Relaxed point defects in Ba2Y2O5 (C2/m)

Each is one defect in a periodic cell, named by the atoms that it adds and removes. Nearby atoms may have rearranged, and its site needn't be the most stable one. Unless it was free, the lattice is the bulk crystal's, which may come from another functional.

One interstitial Cu atom (Ba16CuO40Y16, charge +3), loosely relaxed in r2SCAN:
73
Lattice="3.9297 -8.5982 -5.8923 -3.9297 -8.5982 5.8923 -12.3456 0 0.0025" pbc="T T T"
Ba -3.9 -8.564 -5.736
O -4.673 -10.743 -4.297
O -4.729 -6.388 -4.292
O 1.454 -9.298 -4.073
O -7.802 -10.749 -3.824
Y -8.446 -8.651 -3.57
O -1.841 -8.599 -3.606
O -7.991 -6.479 -3.627
Y -2.508 -6.41 -3.488
Y -2.531 -10.748 -3.427
Cu 1.965 -10.75 -2.952
Y -5.881 -10.749 -2.466
Y 0.257 -4.348 -2.513
Y -5.901 -6.409 -2.411
O -6.57 -12.899 -2.291
Y 0.033 -12.849 -2.325
Y 0.035 -8.651 -2.328
O -6.569 -8.598 -2.293
O -0.417 -6.478 -2.27
O -6.599 -4.295 -2.237
O -0.603 -10.749 -2.076
O -9.869 -12.199 -1.831
O -9.871 -9.294 -1.831
O -3.739 -10.753 -1.598
O -3.68 -6.397 -1.607
O -9.9 -4.414 -1.599
Ba -10.498 -2.152 -0.293
Ba -4.505 -12.936 -0.167
Ba -4.51 -8.566 -0.166
Ba -1.525 -2.149 -0.19
Ba -10.651 -15.036 -0.115
Ba -10.649 -6.463 -0.118
Ba -4.431 -4.238 -0.097
O -12.347 -17.151 0.03
O -6.17 -15.047 -0.003
O 0.01 -12.945 -0.034
O -6.216 -10.752 0.005
O 0.007 -8.554 -0.036
O -6.17 -6.449 -0.004
O -12.347 -4.344 0.029
O -6.123 -2.151 -0.004
Ba -1.69 -15.057 0.111
Ba -7.908 -12.837 0.081
Ba -7.906 -8.662 0.08
Ba -1.69 -6.436 0.111
Ba -10.815 -10.749 0.181
Ba -7.835 -4.334 0.159
Ba -1.841 -10.747 0.283
O -2.438 -13.005 1.594
O -8.65 -10.744 1.635
O -2.442 -8.485 1.591
O -8.659 -6.507 1.601
O -2.472 -3.606 1.824
O -5.738 -12.894 2.234
O -5.744 -8.603 2.231
O -11.923 -6.421 2.264
O -5.767 -4.299 2.282
Y -12.373 -4.248 2.321
O -12.099 -10.749 2.437
Y -6.408 -10.749 2.371
Y -6.438 -6.487 2.405
Y -12.595 -12.945 2.509
Y -12.597 -8.552 2.506
O -4.17 -10.75 3.448
Y -3.676 -8.556 3.376
Y -9.86 -10.75 3.521
Y -9.831 -6.49 3.482
O -10.531 -8.604 3.648
O -4.348 -6.424 3.622
O -7.619 -10.749 4.254
O -13.833 -8.492 4.292
O -7.611 -6.516 4.285
Ba -8.367 -8.661 5.806

One interstitial Cu atom (Ba16CuO40Y16, atomic moments summing to 0.6 μB), loosely relaxed in r2SCAN:
73
Lattice="3.9297 -8.5982 -5.8923 -3.9297 -8.5982 5.8923 -12.3456 0 0.0025" pbc="T T T"
Ba -3.924 -8.594 -5.783
O -4.691 -10.748 -4.275
O -4.725 -6.448 -4.264
O 1.437 -8.829 -4.203
Cu 0.647 -10.749 -3.851
O -7.946 -10.751 -3.647
O -1.866 -8.583 -3.589
O -8.02 -6.483 -3.639
Y -2.474 -10.751 -3.487
Y -2.509 -6.437 -3.46
Y -8.656 -8.646 -3.44
Y 0.258 -4.306 -2.495
Y -5.921 -10.751 -2.437
Y -5.944 -6.442 -2.42
Y 0.172 -12.982 -2.342
O -6.599 -12.897 -2.262
O -6.599 -8.603 -2.262
Y 0.171 -8.519 -2.343
O -0.447 -6.413 -2.254
O -6.615 -4.304 -2.307
O -0.393 -10.751 -2.135
O -9.89 -12.956 -1.601
O -3.681 -10.755 -1.626
O -9.889 -8.547 -1.601
O -3.703 -6.422 -1.608
O -9.877 -4.302 -1.65
Ba -4.478 -12.923 -0.174
Ba -10.669 -10.749 -0.184
Ba -4.476 -8.582 -0.174
Ba -10.595 -2.153 -0.154
Ba -10.653 -15.096 -0.107
Ba -10.653 -6.407 -0.108
Ba -4.49 -4.191 -0.139
O -6.288 -2.153 -0.112
Ba -1.569 -2.154 -0.116
O -6.194 -15.063 -0.018
O -0.037 -12.962 -0.023
O -6.177 -10.75 -0.036
O -0.035 -8.54 -0.022
O -6.195 -6.44 -0.017
O 0.006 -4.289 -0.018
Ba -1.721 -15.143 0.147
Ba -7.877 -12.916 0.119
Ba -7.874 -8.583 0.117
Ba -1.722 -6.357 0.147
Ba -7.855 -4.31 0.11
Ba -1.73 -10.751 0.168
O -8.666 -10.748 1.54
O -2.464 -12.972 1.577
O -2.465 -8.524 1.578
O -8.656 -6.447 1.628
O -2.488 -4.074 1.688
O -5.751 -12.9 2.213
O -11.955 -10.752 2.187
O -5.751 -8.602 2.212
Y -6.413 -10.751 2.336
O -11.953 -6.423 2.254
O -5.793 -4.322 2.3
Y -12.58 -12.925 2.406
Y -12.581 -8.577 2.407
Y -6.438 -6.466 2.432
Y -12.586 -4.257 2.453
Y -9.893 -10.752 3.39
Y -3.672 -8.598 3.397
O -4.261 -10.751 3.46
Y -9.875 -6.461 3.471
O -10.544 -8.599 3.585
O -4.375 -6.49 3.638
O -7.656 -10.752 4.157
O -13.809 -8.606 4.243
O -7.631 -6.491 4.284
Ba -8.419 -8.711 5.753
O -3.925 -8.615 5.876

One interstitial Cu atom (Ba16CuO40Y16, charge +2, atomic moments summing to 0.9 μB), loosely relaxed in r2SCAN:
73
Lattice="3.9297 -8.5982 -5.8923 -3.9297 -8.5982 5.8923 -12.3456 0 0.0025" pbc="T T T"
Ba -3.966 -8.608 -5.77
O -4.73 -10.735 -4.26
O 1.471 -8.644 -4.307
O -4.741 -6.427 -4.321
O -1.834 -8.579 -3.669
O -8.022 -6.433 -3.687
O -8.026 -10.742 -3.637
Y -2.507 -6.432 -3.576
Y -2.521 -10.713 -3.458
Y -8.659 -8.594 -3.446
Y 0.258 -8.581 -2.512
Y -5.947 -6.432 -2.478
Y 0.257 -4.283 -2.51
Y -5.955 -10.717 -2.423
O -0.316 -6.432 -2.449
O -6.618 -12.877 -2.26
Y 0.142 -12.737 -2.284
O -6.616 -8.57 -2.263
O -6.617 -4.293 -2.263
O -0.465 -10.669 -2.232
O -3.721 -6.436 -1.685
O -9.929 -12.825 -1.633
O -3.711 -10.694 -1.601
O -9.9 -8.573 -1.622
O -9.899 -4.298 -1.622
Ba -4.495 -12.859 -0.162
Ba -1.539 -6.431 -0.244
Ba -10.659 -15.032 -0.135
Ba -10.654 -10.672 -0.095
Ba -4.5 -8.546 -0.145
Ba -10.596 -6.434 -0.124
Ba -4.501 -4.32 -0.144
Ba -10.654 -2.194 -0.096
O -6.2 -15.031 -0.029
O -0.08 -12.845 -0.045
O -6.196 -10.709 -0.006
O -0.053 -8.562 0.024
O -6.166 -6.432 0.022
O -0.052 -4.302 0.024
O -6.197 -2.155 -0.006
Ba -7.896 -12.85 0.121
Ba -7.867 -8.589 0.131
Ba -7.868 -4.274 0.133
Ba -1.745 -15.028 0.19
Ba -1.719 -10.669 0.154
Ba -1.718 -2.195 0.156
O -2.46 -12.81 1.587
O -8.659 -10.718 1.633
O -8.634 -6.428 1.635
O -2.551 -8.189 1.705
O -2.549 -4.669 1.705
O -5.764 -12.884 2.223
Cu -2.905 -6.43 2.237
O -11.955 -10.722 2.255
O -5.751 -8.58 2.326
O -11.907 -6.432 2.273
O -5.751 -4.285 2.327
Y -12.588 -12.869 2.447
Y -6.451 -10.748 2.435
Y -6.471 -6.432 2.424
Y -12.548 -8.552 2.463
Y -12.548 -4.312 2.464
Y -9.884 -10.747 3.47
Y -9.871 -6.433 3.479
Y -3.788 -8.724 3.607
O -10.548 -8.585 3.632
O -4.218 -6.431 3.622
O -4.395 -10.792 3.662
O -7.639 -10.777 4.292
O -13.858 -8.645 4.257
O -7.621 -6.436 4.288
Ba -8.424 -8.606 5.73
O -4.01 -8.617 5.847

One interstitial Cu atom (Ba32CuO80Y32, charge +1), relaxed in r2SCAN:
145
Lattice="-7.8594 0 11.7846 -12.3456 8.5982 0.0025 -12.3456 -8.5982 0.0025" pbc="T T T"
O -12.338 0.013 0.008
O -12.338 4.286 0.008
Ba -7.877 -4.293 0.134
Ba -14.051 -2.092 0.148
Ba -20.222 -0.007 0.137
Ba -7.856 -0.008 0.104
Ba -14.034 2.149 0.127
Ba -7.856 4.307 0.104
Ba -14.051 6.391 0.148
Ba -14.063 -6.449 0.192
O -14.787 -4.244 1.58
O -20.985 -2.165 1.633
O -8.639 -2.134 1.631
O -2.441 -0.055 1.577
O -14.816 0.017 1.631
O -20.999 2.149 1.619
O -8.637 2.149 1.587
O -14.816 4.281 1.631
O -11.934 -6.449 2.244
O -18.078 -4.298 2.222
O -5.733 -0.002 2.22
O -11.916 -2.13 2.266
O -18.108 -0.003 2.259
O -11.91 2.149 2.26
Y -6.398 2.149 2.337
O -18.108 4.301 2.258
O -11.916 6.429 2.266
Y -12.554 -4.277 2.433
Y -18.753 -2.157 2.435
Y -6.408 -2.143 2.432
Y -24.9 -0.023 2.435
Y -18.759 2.149 2.437
Y -12.575 0.016 2.453
Y -12.575 4.283 2.453
O -16.566 -6.449 3.449
Y -16.003 -4.273 3.39
Y -3.657 -0.027 3.388
Y -9.849 2.149 3.436
Y -22.203 -2.171 3.475
Y -9.858 -2.129 3.472
Y -16.052 0.004 3.461
Y -22.215 2.149 3.461
Y -16.052 4.294 3.46
O -10.514 -4.288 3.628
O -16.699 -2.147 3.636
O -22.859 -0.011 3.631
O -16.706 2.149 3.647
O -16.699 6.445 3.635
O -10.516 0.013 3.657
O -10.516 4.286 3.657
O -7.614 2.149 4.215
O -13.797 -4.288 4.254
O -19.962 -2.18 4.29
O -7.616 -2.12 4.287
O -26.142 -0.011 4.256
O -13.804 0.008 4.288
O -19.982 2.149 4.273
O -13.804 4.291 4.288
Ba -17.807 -6.449 5.712
Ba -14.516 -6.449 5.728
Ba -20.754 -4.343 5.787
Ba -14.58 -2.152 5.757
Ba -20.751 -0.006 5.754
Ba -8.408 0.043 5.784
Ba -14.589 2.149 5.762
Ba -20.751 4.305 5.754
Ba -14.58 6.451 5.757
O -16.288 -4.298 5.873
O -22.441 -2.164 5.908
O -10.096 -2.135 5.906
O -16.296 -0.021 5.885
O -3.943 -0.001 5.87
O -22.451 2.149 5.882
O -10.08 2.149 5.922
O -16.297 4.32 5.885
Ba -11.778 -4.292 6.014
Ba -17.954 -2.175 6.015
Ba -24.123 -0.007 6.017
Ba -11.793 0 6.034
Ba -17.972 2.149 6.026
Ba -11.793 4.299 6.034
Ba -17.953 6.473 6.015
O -12.578 -2.162 7.509
O -24.923 -2.138 7.511
O -18.747 -0.027 7.503
O -24.91 2.149 7.503
O -12.56 2.149 7.521
O -18.747 4.326 7.503
O -18.802 -4.613 7.581
O -6.457 0.315 7.579
Cu -19.213 -6.448 8.117
O -15.806 -6.449 8.114
O -15.88 -2.177 8.138
O -22.027 0.005 8.137
O -15.863 2.149 8.14
O -22.027 4.293 8.137
O -15.88 6.476 8.138
O -22.034 -4.295 8.224
O -9.688 -0.004 8.222
Y -16.502 -4.345 8.334
Y -10.351 -2.168 8.328
Y -22.697 -2.132 8.331
Y -28.847 0.045 8.337
Y -16.51 -0.013 8.315
Y -22.682 2.149 8.321
Y -10.359 2.149 8.344
Y -16.51 4.311 8.315
Y -13.813 -2.169 9.338
Y -26.158 -2.13 9.341
Y -19.966 0.019 9.341
Y -26.131 2.149 9.346
Y -13.813 2.149 9.339
Y -19.966 4.28 9.341
O -14.474 -4.313 9.524
Y -20.041 -4.212 9.483
O -20.637 -2.107 9.538
Y -7.695 -0.087 9.48
O -26.82 0.014 9.526
O -14.449 -0.011 9.5
O -20.622 2.149 9.516
O -14.449 4.31 9.5
O -20.637 6.406 9.538
O -20.591 -6.449 9.601
O -17.753 -4.258 10.165
O -11.573 -2.18 10.161
O -23.919 -2.119 10.164
O -30.098 -0.042 10.168
O -17.733 0.003 10.153
O -23.906 2.149 10.16
O -11.559 2.149 10.18
O -17.733 4.295 10.153
Ba -24.677 -4.276 11.61
Ba -12.331 -0.023 11.608
Ba -18.508 2.149 11.65
Ba -18.513 -6.449 11.659
Ba -18.501 -2.104 11.681
Ba -24.7 0.014 11.662
O -14.04 2.149 11.747
Ba -24.701 4.284 11.661
Ba -18.501 6.403 11.681
O -20.213 -4.271 11.783
O -14.043 -2.156 11.768
O -26.388 -2.143 11.77
O -26.386 2.149 11.784
O -20.213 8.57 11.783

One interstitial Cu atom (Ba32CuO80Y32, charge -1), relaxed in r2SCAN:
145
Lattice="-7.8594 0 11.7846 -12.3456 8.5982 0.0025 -12.3456 -8.5982 0.0025" pbc="T T T"
O -12.342 -4.356 0.04
O -6.184 -2.149 0.009
O -12.342 0.058 0.041
O -6.181 2.143 0.005
O -18.526 2.157 0.008
O -12.347 4.307 0.015
O -12.347 8.592 0.015
Ba -7.877 -4.295 0.15
Ba -20.211 0.004 0.137
Ba -7.877 -0.003 0.15
Ba -7.865 4.296 0.135
Ba -14.041 6.449 0.139
Ba -14.055 -6.473 0.152
Ba -14.068 -2.149 0.184
Ba -14.055 2.176 0.152
O -14.813 -4.332 1.615
O -21.003 -2.149 1.575
O -8.638 -2.149 1.639
O -14.813 0.034 1.615
O -2.478 -0.019 1.624
O -20.987 2.143 1.636
O -8.642 2.158 1.634
O -14.824 4.319 1.627
O -18.098 -4.308 2.248
O -18.098 0.009 2.248
O -11.942 6.449 2.25
O -11.926 -6.459 2.283
O -11.931 -2.149 2.266
O -5.754 -0.006 2.263
O -11.927 2.161 2.283
O -18.1 4.306 2.265
Y -12.565 -4.314 2.435
Y -18.746 -2.149 2.405
Y -6.413 -2.149 2.449
Y -12.565 0.016 2.435
Y -6.404 2.145 2.44
Y -18.75 2.155 2.442
Y -12.579 4.304 2.448
Y -24.925 -0.004 2.45
Y -16.033 -4.313 3.439
Y -22.233 -2.149 3.446
Y -16.033 0.014 3.439
O -16.652 -2.149 3.543
Y -9.872 -2.149 3.463
Y -3.696 -0.006 3.461
Y -22.199 2.137 3.489
Y -9.853 2.163 3.487
Y -16.042 4.306 3.464
O -16.683 -6.458 3.618
O -10.513 -4.302 3.636
O -22.873 0.004 3.619
O -10.513 0.005 3.636
O -16.683 2.16 3.618
O -10.527 4.296 3.617
O -16.7 6.449 3.645
O -19.992 -2.149 4.197
O -13.8 -4.304 4.267
O -7.633 -2.149 4.289
O -26.157 -0.002 4.28
O -13.801 0.006 4.268
O -7.618 2.123 4.275
O -19.964 2.177 4.278
O -13.812 4.302 4.278
Ba -14.569 -2.149 5.745
Ba -14.589 -6.448 5.767
Ba -20.738 -4.222 5.761
O -22.601 -2.149 5.785
Ba -20.739 -0.076 5.761
Ba -8.414 0.003 5.771
Ba -14.589 2.15 5.767
Ba -20.76 4.297 5.773
Ba -14.568 6.449 5.774
O -16.268 -4.314 5.871
Ba -17.863 -2.15 5.945
O -10.114 -2.149 5.891
O -16.269 0.016 5.871
O -10.119 2.141 5.901
O -22.465 2.16 5.904
O -16.265 4.312 5.903
O -16.265 8.586 5.903
Ba -17.974 -6.465 6.018
Ba -11.797 -4.298 6.019
Ba -24.129 0.007 6.02
Ba -11.797 0 6.018
Ba -17.974 2.167 6.019
Ba -11.783 4.292 6.018
Ba -17.961 6.449 6.03
O -24.927 -2.149 7.534
O -12.586 -2.149 7.517
O -6.402 -0.019 7.52
O -12.59 2.122 7.522
O -24.936 2.177 7.525
O -18.748 4.319 7.522
O -18.695 -4.51 7.589
O -18.697 0.209 7.589
Cu -19.945 -2.148 7.819
O -15.869 -2.149 8.136
O -9.685 -0.013 8.148
O -15.848 -6.451 8.155
O -22.105 -4.321 8.227
O -22.104 0.023 8.228
O -15.849 2.153 8.155
O -22.03 4.313 8.15
O -15.86 6.449 8.162
Y -16.538 -4.312 8.341
Y -22.713 -2.149 8.323
Y -10.349 -2.149 8.332
Y -28.855 0.002 8.336
Y -16.538 0.013 8.341
Y -10.361 2.137 8.335
Y -22.707 2.163 8.338
Y -16.51 4.297 8.334
Y -13.823 -2.149 9.347
Y -19.983 -4.384 9.4
Y -26.152 -2.149 9.364
Y -7.631 -0.01 9.354
Y -19.983 0.086 9.401
Y -13.813 2.138 9.356
Y -26.158 2.162 9.359
Y -19.976 4.31 9.357
O -14.466 -4.294 9.549
O -26.8 0.004 9.538
O -14.467 -0.005 9.548
O -14.454 4.296 9.536
O -20.637 6.449 9.54
O -20.659 -6.487 9.562
O -20.659 2.19 9.562
O -20.573 -2.149 9.77
O -17.734 -4.308 10.211
O -23.915 -2.149 10.189
O -11.575 -2.149 10.168
O -30.082 0 10.172
O -17.733 0.011 10.211
O -11.581 2.122 10.177
O -23.926 2.178 10.179
O -17.736 4.3 10.17
Ba -24.684 -4.309 11.641
Ba -24.684 0.011 11.641
Ba -18.512 -6.472 11.693
Ba -18.535 -2.149 11.653
Ba -12.357 -0.012 11.659
Ba -18.512 2.174 11.694
Ba -24.703 4.312 11.662
Ba -18.52 6.449 11.656
O -26.382 -2.149 11.778
